Relaxed crystal structures

SnBr2 (Pnma), relaxed in rev-vdW-DF2:
{"group": "Pnma", "cell": {"a": 8.24, "b": 4.533, "c": 9.824}, "sites": [["Sn", "4c", 0.2724, 0.25, 0.0709], ["Br", "4c", 0.4833, 0.25, 0.843], ["Br", "4c", 0.3581, 0.25, 0.4156]]}

SnBrCl (P21/c), relaxed in r2SCAN+rVV10:
{"group": "P2_1/c", "cell": {"a": 4.655, "b": 9.253, "c": 7.725, "beta": 90.36}, "sites": [["Sn", "4e", 0.3314, 0.0856, 0.2556], ["Br", "4e", 0.2611, 0.8336, 0.4697], ["Cl", "4e", 0.242, 0.4355, 0.3584]]}

SnIF (Pnma), relaxed in r2SCAN+rVV10:
{"group": "Pnma", "cell": {"a": 6.564, "b": 4.376, "c": 11.586}, "sites": [["Sn", "4c", 0.1958, 0.25, 0.9222], ["I", "4c", 0.3996, 0.25, 0.1466], ["F", "4c", 0.9057, 0.25, 0.0236]]}
